Relaxed structures: ScOBr on MoSSe

In the stack, the two sheets are strained by up to about 3% to share a cell.

The stack (Br14Mo11O14S11Sc14Se11), relaxed in r2SCAN+rVV10:
75
Lattice="8.6161 0 0 0.6894 11.5018 0 0 0 26.5834" pbc="T T F"
S 1.847 0.348 6.996
S 7.391 1.394 6.996
S 4.322 2.44 6.996
S 1.25 3.485 6.996
S 6.796 4.531 6.995
S 3.726 5.576 6.996
S 0.655 6.621 6.995
S 6.201 7.667 6.994
S 3.131 8.713 6.993
S 8.677 9.759 6.993
S 5.607 10.804 6.994
Mo 0.004 0.002 8.522
Mo 5.55 1.047 8.524
Mo 2.479 2.092 8.524
Mo 8.025 3.138 8.524
Mo 4.955 4.184 8.523
Mo 1.884 5.23 8.523
Mo 7.43 6.276 8.523
Mo 4.359 7.321 8.521
Mo 1.289 8.365 8.519
Mo 6.834 9.41 8.518
Mo 3.764 10.457 8.52
Se 1.848 0.346 10.224
Se 7.391 1.392 10.227
Se 4.32 2.44 10.226
Se 1.251 3.486 10.223
Se 6.799 4.534 10.221
Se 3.729 5.578 10.222
Se 0.657 6.623 10.224
Se 6.2 7.669 10.222
Se 3.128 8.714 10.215
Se 8.676 9.756 10.212
Se 5.608 10.8 10.217
Br 4.617 0.173 13.778
Br 1.023 1.814 13.774
Br 6.045 3.455 13.774
Br 2.449 5.099 13.774
Br 7.474 6.741 13.773
Br 3.883 8.384 13.779
Br 8.904 10.031 13.782
Sc 0.31 0.169 15.753
Sc 5.331 1.813 15.752
Sc 1.737 3.457 15.751
Sc 6.76 5.1 15.751
Sc 3.166 6.743 15.752
Sc 8.188 8.385 15.753
Sc 4.594 10.028 15.753
O 7.129 0.992 16.401
O 3.535 2.634 16.402
O 8.556 4.278 16.401
O 4.963 5.921 16.4
O 1.368 7.565 16.402
O 6.391 9.207 16.401
O 2.797 10.85 16.402
O 4.618 0.17 16.952
O 1.024 1.813 16.952
O 6.046 3.456 16.951
O 2.452 5.099 16.952
O 7.473 6.743 16.951
O 3.879 8.386 16.952
O 8.901 10.029 16.953
Sc 2.822 0.992 17.605
Sc 7.844 2.635 17.605
Sc 4.249 4.277 17.605
Sc 0.654 5.92 17.605
Sc 5.676 7.564 17.605
Sc 2.082 9.208 17.606
Sc 7.105 10.851 17.605
Br 7.13 0.991 19.576
Br 3.535 2.635 19.577
Br 8.557 4.278 19.577
Br 4.963 5.921 19.576
Br 1.368 7.564 19.576
Br 6.391 9.207 19.576
Br 2.797 10.85 19.576
